Relaxed structures from a DFT study of Ru(acac)3 adsorbed on W(110), with half a layer of O in threefold hollows (2×1)

They can include metastable forms and reference structures, such as a clean host or a free molecule. Learned potentials proposed many of the starting structures, and made any amorphous part.

A slab (C15H21O18RuW96), relaxed in r2SCAN+rVV10 with the first 48 atoms held:
151
Lattice="13.7798 0 0 -3.9889 12.308 0 0 0 32" pbc="T T F"
W 4.714 0.513 5
W 11.604 0.513 5
W 0.363 1.538 5
W 7.253 1.538 5
W 2.901 2.564 5
W 9.791 2.564 5
W 5.439 3.59 5
W 12.329 3.59 5
W 1.088 4.615 5
W 7.978 4.615 5
W 3.626 5.641 5
W 10.516 5.641 5
W -0.725 6.667 5
W 6.165 6.667 5
W 1.813 7.692 5
W 8.703 7.692 5
W -2.538 8.718 5
W 4.351 8.718 5
W 0 9.744 5
W 6.89 9.744 5
W 2.538 10.77 5
W 9.428 10.77 5
W -1.813 11.795 5
W 5.077 11.795 5
W 0 0 7.235
W 6.89 0 7.235
W 2.538 1.026 7.235
W 9.428 1.026 7.235
W 5.077 2.051 7.235
W 11.967 2.051 7.235
W 0.725 3.077 7.235
W 7.615 3.077 7.235
W 3.264 4.103 7.235
W 10.154 4.103 7.235
W -1.088 5.128 7.235
W 5.802 5.128 7.235
W 1.45 6.154 7.235
W 8.34 6.154 7.235
W 3.989 7.18 7.235
W 10.879 7.18 7.235
W -0.363 8.205 7.235
W 6.527 8.205 7.235
W 2.176 9.231 7.235
W 9.066 9.231 7.235
W -2.176 10.257 7.235
W 4.714 10.257 7.235
W 0.363 11.282 7.235
W 7.253 11.282 7.235
W 7.959 4.611 9.444
W 2.526 10.779 9.448
W 4.699 0.523 9.451
W 11.587 0.516 9.451
W 0.348 1.544 9.499
W 7.24 1.544 9.495
W 2.883 2.575 9.451
W 9.771 2.559 9.451
W 5.425 3.597 9.495
W 12.32 3.596 9.5
W 1.068 4.63 9.471
W 10.504 5.639 9.495
W 3.601 5.655 9.501
W -0.744 6.665 9.48
W 6.152 6.668 9.45
W 1.789 7.7 9.519
W 8.702 7.684 9.491
W -2.552 8.708 9.481
W 4.337 8.723 9.451
W 6.889 9.746 9.493
W -0.016 9.764 9.492
W 9.425 10.77 9.472
W -1.826 11.798 9.507
W 5.067 11.8 9.492
W 10.015 4.134 11.637
W 3.138 4.154 11.642
W 8.218 6.187 11.641
W 6.416 8.259 11.648
W 6.773 0.05 11.656
W 13.634 0.074 11.659
W 2.572 1.016 11.69
W 9.45 1.011 11.708
W 4.957 2.103 11.663
W 11.853 2.072 11.664
W 0.747 3.061 11.689
W 7.632 3.057 11.707
W -1.08 5.085 11.71
W 5.836 5.11 11.708
W 4.039 7.171 11.688
W -0.464 8.256 11.668
W 2.235 9.218 11.691
W 9.075 9.212 11.712
W -2.248 10.248 11.708
W 4.601 10.315 11.652
W 0.396 11.274 11.688
W 7.26 11.271 11.695
W 1.339 6.177 11.795
W 10.921 7.17 11.822
O -1.218 11.647 12.839
O 0.936 1.347 12.863
O 7.793 1.343 12.862
O -0.901 3.374 12.864
O 5.974 3.392 12.864
O 11.049 5.346 12.865
O 4.188 5.454 12.853
O 9.162 7.469 12.861
O 2.457 7.564 12.857
O 0.61 9.54 12.896
O 7.429 9.565 12.863
O 5.628 11.607 12.869
O 10.24 10.329 13.41
O -2.283 7.779 13.919
O 0.55 6.364 14.135
H 1.246 3.686 14.307
H 2.641 4.768 14.444
Ru -0.234 8.384 14.479
C 9.913 10.154 14.671
H 8.29 11.497 14.787
C 1.726 4.439 14.94
H 9.559 5.954 14.898
C 10.62 7.774 14.891
H 2.5 0.367 15.008
H 4.023 9.498 14.982
C 0.815 5.604 15.145
O -0.929 10.147 15.055
H -3.926 12.229 15.103
O 1.581 8.675 15.21
C 10.006 8.944 15.34
C 9.254 11.334 15.288
C 10.292 6.468 15.527
C 2.002 9.838 15.537
C -0.165 11.079 15.479
H 11.171 5.826 15.57
C 1.224 10.994 15.64
C 3.111 0.038 15.85
C 3.47 9.887 15.841
H 1.982 3.97 15.888
H 1.733 11.896 15.95
H 3.806 0.827 16.129
H 3.81 10.897 16.06
O -0.872 7.82 16.288
H 9.488 8.891 16.289
C 0.315 5.771 16.441
H 9.087 11.203 16.355
H 9.855 6.608 16.515
H 3.692 9.232 16.687
H -1.548 12.145 16.69
C -0.495 6.789 16.933
H 0.599 5.008 17.151
H -2.087 6.72 18.34
C -0.995 6.732 18.346
H -0.631 5.857 18.877
H -0.688 7.638 18.873

A slab (C15H21O18RuW96, net moment 1.1 μB), relaxed in r2SCAN+rVV10 with the first 48 atoms held:
151
Lattice="13.7798 0 0 -3.9889 12.308 0 0 0 32" pbc="T T F"
W 4.714 0.513 5
W 11.604 0.513 5
W 0.363 1.538 5
W 7.253 1.538 5
W 2.901 2.564 5
W 9.791 2.564 5
W 5.439 3.59 5
W 12.329 3.59 5
W 1.088 4.615 5
W 7.978 4.615 5
W 3.626 5.641 5
W 10.516 5.641 5
W -0.725 6.667 5
W 6.165 6.667 5
W 1.813 7.692 5
W 8.703 7.692 5
W -2.538 8.718 5
W 4.351 8.718 5
W 0 9.744 5
W 6.89 9.744 5
W 2.538 10.77 5
W 9.428 10.77 5
W -1.813 11.795 5
W 5.077 11.795 5
W 0 0 7.235
W 6.89 0 7.235
W 2.538 1.026 7.235
W 9.428 1.026 7.235
W 5.077 2.051 7.235
W 11.967 2.051 7.235
W 0.725 3.077 7.235
W 7.615 3.077 7.235
W 3.264 4.103 7.235
W 10.154 4.103 7.235
W -1.088 5.128 7.235
W 5.802 5.128 7.235
W 1.45 6.154 7.235
W 8.34 6.154 7.235
W 3.989 7.18 7.235
W 10.879 7.18 7.235
W -0.363 8.205 7.235
W 6.527 8.205 7.235
W 2.176 9.231 7.235
W 9.066 9.231 7.235
W -2.176 10.257 7.235
W 4.714 10.257 7.235
W 0.363 11.282 7.235
W 7.253 11.282 7.235
W 4.696 0.515 9.461
W 11.586 0.515 9.46
W 0.349 1.544 9.498
W 7.24 1.544 9.501
W 2.884 2.567 9.459
W 9.773 2.566 9.459
W 5.427 3.594 9.499
W 12.316 3.595 9.498
W 1.071 4.618 9.457
W 7.96 4.618 9.458
W 3.613 5.646 9.499
W 10.503 5.646 9.497
W -0.742 6.67 9.456
W 6.147 6.671 9.458
W 1.801 7.699 9.498
W 8.69 7.699 9.499
W -2.558 8.722 9.457
W 4.334 8.722 9.459
W -0.014 9.751 9.5
W 6.877 9.75 9.501
W 2.521 10.773 9.461
W 9.41 10.772 9.46
W -1.827 11.801 9.502
W 5.063 11.801 9.502
W 6.775 0.041 11.666
W 13.661 0.043 11.661
W 2.57 1.006 11.716
W 9.458 1.008 11.716
W 4.961 2.087 11.663
W 11.848 2.093 11.662
W 0.752 3.059 11.706
W 7.645 3.059 11.711
W 3.144 4.142 11.659
W 10.035 4.143 11.66
W -1.058 5.11 11.707
W 5.833 5.112 11.707
W 1.334 6.198 11.661
W 8.221 6.193 11.661
W 4.02 7.166 11.71
W 10.902 7.161 11.698
W -0.48 8.247 11.652
W 6.41 8.249 11.661
W 2.208 9.214 11.712
W 9.094 9.215 11.715
W -2.295 10.296 11.667
W 4.599 10.3 11.665
W 0.396 11.264 11.716
W 7.281 11.265 11.715
O 0.905 1.343 12.85
O 0.549 9.542 12.848
O -1.269 11.596 12.845
O 7.801 1.342 12.866
O -0.904 3.392 12.854
O 5.991 3.399 12.859
O 11.067 5.443 12.852
O 4.178 5.455 12.851
O 2.359 7.492 12.857
O 9.249 7.49 12.858
O 7.438 9.544 12.865
O 5.626 11.598 12.867
H 2.647 3.283 14.392
H -0.917 7.749 14.487
H 11.11 7.355 14.615
H 4.353 3.763 14.69
H 9.56 9.11 15.002
H 12.424 0.026 15.078
C 3.51 3.184 15.058
C -1.835 7.893 15.06
H 5.946 2.058 15.178
O 2.847 0.952 15.326
C 3.842 1.744 15.284
C -2.116 9.348 15.268
C 10.33 9.798 15.329
H 7.857 10.666 15.272
H 3.152 11.177 15.259
O -1.094 10.083 15.416
H 7.669 0.537 15.531
C 5.18 1.352 15.471
C 8.476 11.444 15.715
C 9.909 11.027 15.849
C 3.056 12.044 15.921
C 5.601 0.125 15.986
H 3.201 3.592 16.027
H -1.65 7.463 16.051
O 0.851 11.563 16.549
O -3.13 11.863 16.477
Ru -1.135 11.71 16.601
H 8.082 11.736 16.69
H 3.405 11.731 16.907
O 2.92 0.896 17.92
O -1.241 10.299 18.005
C 2.978 0.723 19.185
C -1.164 10.537 19.258
H 3.971 2.544 19.656
H 2.22 2.627 19.753
H -0.404 8.64 19.844
C -1.043 11.799 19.847
H -2.152 8.776 19.928
C 3.082 1.995 19.974
C -1.22 9.31 20.12
H -0.988 11.828 20.926
H 3.132 1.814 21.044
H -1.151 9.547 21.179

A slab (C15H21O18RuW96), relaxed in rev-vdW-DF2 with the first 48 atoms held:
151
Lattice="13.8253 0 0 -4.0021 12.3486 0 0 0 32.1056" pbc="T T F"
W 4.73 0.515 5.017
W 11.642 0.515 5.017
W 0.364 1.543 5.017
W 7.277 1.543 5.017
W 2.911 2.573 5.017
W 9.823 2.573 5.017
W 5.457 3.602 5.017
W 12.37 3.602 5.017
W 1.092 4.63 5.017
W 8.004 4.63 5.017
W 3.638 5.66 5.017
W 10.551 5.66 5.017
W -0.727 6.689 5.017
W 6.185 6.689 5.017
W 1.819 7.717 5.017
W 8.732 7.717 5.017
W -2.546 8.747 5.017
W 4.365 8.747 5.017
W 0 9.776 5.017
W 6.913 9.776 5.017
W 2.546 10.806 5.017
W 9.459 10.806 5.017
W -1.819 11.834 5.017
W 5.094 11.834 5.017
W 0 0 7.259
W 6.913 0 7.259
W 2.546 1.029 7.259
W 9.459 1.029 7.259
W 5.094 2.058 7.259
W 12.007 2.058 7.259
W 0.727 3.087 7.259
W 7.64 3.087 7.259
W 3.275 4.117 7.259
W 10.188 4.117 7.259
W -1.092 5.145 7.259
W 5.821 5.145 7.259
W 1.455 6.174 7.259
W 8.367 6.174 7.259
W 4.002 7.204 7.259
W 10.915 7.204 7.259
W -0.364 8.232 7.259
W 6.548 8.232 7.259
W 2.183 9.262 7.259
W 9.096 9.262 7.259
W -2.183 10.291 7.259
W 4.73 10.291 7.259
W 0.364 11.319 7.259
W 7.277 11.319 7.259
W 4.713 0.525 9.48
W 11.625 0.519 9.48
W 0.348 1.549 9.528
W 7.264 1.549 9.524
W 2.891 2.584 9.479
W 9.802 2.569 9.48
W 5.442 3.608 9.525
W 12.359 3.608 9.53
W 1.069 4.646 9.499
W 7.984 4.628 9.473
W 3.613 5.674 9.529
W 10.538 5.659 9.527
W -0.75 6.689 9.51
W 6.17 6.69 9.48
W 1.792 7.724 9.549
W 8.731 7.71 9.52
W -2.561 8.736 9.512
W 4.349 8.753 9.479
W -0.018 9.795 9.521
W 6.912 9.777 9.523
W 2.533 10.814 9.477
W 9.456 10.806 9.502
W -1.833 11.835 9.537
W 5.084 11.838 9.521
W 6.79 0.055 11.694
W 13.672 0.076 11.7
W 2.574 1.023 11.722
W 9.475 1.017 11.741
W 4.967 2.115 11.699
W 11.886 2.081 11.702
W 0.743 3.073 11.724
W 7.651 3.068 11.74
W 3.142 4.172 11.68
W 10.042 4.15 11.677
W -1.091 5.103 11.743
W 5.848 5.128 11.741
W 8.239 6.21 11.676
W 4.045 7.193 11.721
W -0.466 8.289 11.711
W 6.428 8.288 11.685
W 9.097 9.241 11.746
W 2.238 9.25 11.727
W -2.255 10.287 11.743
W 4.609 10.353 11.687
W 0.393 11.313 11.721
W 7.276 11.309 11.728
W 1.334 6.203 11.819
W 10.953 7.198 11.862
O 0.94 1.36 12.908
O 7.82 1.351 12.908
O -0.907 3.389 12.91
O 5.996 3.407 12.909
O 11.08 5.369 12.912
O 4.202 5.474 12.899
O 9.188 7.501 12.906
O 2.462 7.587 12.899
O 0.618 9.579 12.949
O 7.448 9.597 12.905
O 5.646 11.649 12.913
O -1.217 11.693 12.882
O 10.252 10.413 13.428
O -2.289 7.825 13.966
O 0.518 6.431 14.211
H 1.231 3.756 14.341
Ru -0.248 8.44 14.541
H 2.631 4.84 14.55
C 9.96 10.245 14.712
H 8.352 11.628 14.848
H 9.554 6.015 14.95
C 10.644 7.84 14.941
C 1.693 4.496 15.014
H 2.58 0.427 15.083
H 4.049 9.758 15.056
O -0.919 10.219 15.109
C 0.775 5.661 15.225
H -3.881 12.332 15.156
O 1.573 8.693 15.281
C 9.326 11.44 15.34
C 10.053 9.031 15.384
H 11.168 5.881 15.65
C 10.29 6.538 15.583
C -0.145 11.132 15.582
C 2.006 9.845 15.668
C 1.24 11.011 15.791
C 3.156 0.065 15.947
H 1.924 3.996 15.963
C 3.475 9.86 15.993
H 1.758 11.9 16.148
H 3.865 0.838 16.265
H 9.543 8.991 16.349
O -0.891 7.907 16.363
H 9.168 11.306 16.417
C 0.264 5.828 16.524
H 3.778 10.79 16.488
H 9.838 6.693 16.572
H 3.729 8.995 16.622
H -1.556 12.22 16.766
C -0.532 6.861 17.015
H 0.537 5.053 17.238
H -2.141 6.803 18.427
C -1.041 6.819 18.432
H -0.674 5.941 18.976
H -0.732 7.734 18.958

A slab (C15H21O18RuW96), relaxed in vdW-DF2 with the first 48 atoms held:
151
Lattice="14.1464 0 0 -4.095 12.6354 0 0 0 32.8512" pbc="T T F"
W 4.839 0.527 5.133
W 11.913 0.527 5.133
W 0.373 1.579 5.133
W 7.446 1.579 5.133
W 2.978 2.632 5.133
W 10.051 2.632 5.133
W 5.584 3.686 5.133
W 12.657 3.686 5.133
W 1.117 4.738 5.133
W 8.19 4.738 5.133
W 3.722 5.791 5.133
W 10.796 5.791 5.133
W -0.744 6.844 5.133
W 6.329 6.844 5.133
W 1.861 7.897 5.133
W 8.934 7.897 5.133
W -2.606 8.95 5.133
W 4.467 8.95 5.133
W 0 10.003 5.133
W 7.073 10.003 5.133
W 2.605 11.056 5.133
W 9.679 11.056 5.133
W -1.861 12.109 5.133
W 5.212 12.109 5.133
W 0 0 7.427
W 7.073 0 7.427
W 2.606 1.053 7.427
W 9.679 1.053 7.427
W 5.212 2.106 7.427
W 12.285 2.106 7.427
W 0.744 3.159 7.427
W 7.818 3.159 7.427
W 3.351 4.212 7.427
W 10.424 4.212 7.427
W -1.117 5.264 7.427
W 5.956 5.264 7.427
W 1.489 6.318 7.427
W 8.562 6.318 7.427
W 4.095 7.371 7.427
W 11.168 7.371 7.427
W -0.373 8.423 7.427
W 6.701 8.423 7.427
W 2.234 9.476 7.427
W 9.307 9.476 7.427
W -2.234 10.53 7.427
W 4.839 10.53 7.427
W 0.373 11.582 7.427
W 7.446 11.582 7.427
W 4.823 0.536 9.701
W 11.893 0.53 9.698
W 0.359 1.589 9.748
W 7.435 1.584 9.749
W 2.959 2.645 9.698
W 10.03 2.628 9.701
W 5.571 3.692 9.75
W 8.169 4.735 9.695
W 1.095 4.751 9.717
W -0.77 6.848 9.73
W 6.314 6.846 9.704
W -2.618 8.943 9.739
W 4.451 8.954 9.703
W 2.591 11.063 9.7
W 9.677 11.058 9.723
W 5.203 12.112 9.747
W 12.647 3.695 9.754
W 3.703 5.805 9.752
W 10.785 5.794 9.755
W 1.835 7.905 9.77
W 8.937 7.892 9.751
W -0.022 10.023 9.757
W 7.075 10.005 9.751
W -1.872 12.112 9.761
W 13.986 0.091 11.948
W 6.939 0.048 11.968
W 2.655 1.042 11.998
W 9.719 1.035 12.019
W 12.155 2.127 11.975
W 5.076 2.158 11.968
W 0.787 3.147 12.002
W 7.85 3.133 12.017
W 10.269 4.237 11.95
W 3.214 4.259 11.954
W -1.089 5.224 12.022
W 6.003 5.242 12.02
W 1.361 6.343 12.045
W 8.422 6.34 11.954
W 4.16 7.357 12.004
W -0.493 8.473 11.995
W 6.569 8.471 11.962
W 9.331 9.449 12.019
W 2.304 9.464 12.009
W -2.33 10.519 12.043
W 4.708 10.585 11.961
W 0.421 11.571 12.002
W 7.476 11.569 12.006
W 11.231 7.354 12.139
O 0.965 1.379 13.178
O 8.012 1.368 13.186
O -0.917 3.461 13.186
O 6.144 3.473 13.188
O 11.341 5.48 13.186
O 4.296 5.586 13.178
O 2.502 7.735 13.162
O 9.415 7.651 13.18
O 0.626 9.788 13.237
O 7.634 9.808 13.181
O 5.789 11.905 13.19
O -1.233 11.97 13.168
O 10.599 10.515 13.877
O -2.297 7.946 14.414
O 0.562 6.636 14.751
H 1.036 3.91 14.92
H 2.526 4.87 14.989
Ru -0.2 8.694 14.999
C 10.269 10.357 15.144
H 8.634 11.718 15.34
H 9.94 6.096 15.4
C 10.965 7.961 15.389
H 2.613 0.455 15.483
C 1.61 4.616 15.527
H 4.109 10.271 15.483
O -0.912 10.542 15.529
H -3.927 12.457 15.562
O 1.677 9.081 15.698
C 0.793 5.871 15.771
C 10.343 9.141 15.827
C 9.627 11.566 15.781
C 10.636 6.641 16.045
C -0.161 11.479 16
H 11.531 6.026 16.139
C 2.051 10.26 16.089
C 1.231 11.395 16.22
C 3.197 0.127 16.345
C 3.533 10.353 16.411
H 1.873 4.125 16.463
H 3.882 0.92 16.643
H 1.714 12.294 16.578
H 9.829 9.099 16.779
O -0.807 8.189 16.895
H 3.786 11.296 16.893
H 9.519 11.447 16.859
H 10.164 6.784 17.018
C 0.341 6.092 17.092
H 3.825 9.518 17.05
H -1.595 12.57 17.167
C -0.426 7.157 17.573
H 0.608 5.333 17.814
H -1.995 7.154 19.038
C -0.902 7.164 19.016
H -0.576 8.086 19.502
H -0.528 6.307 19.574
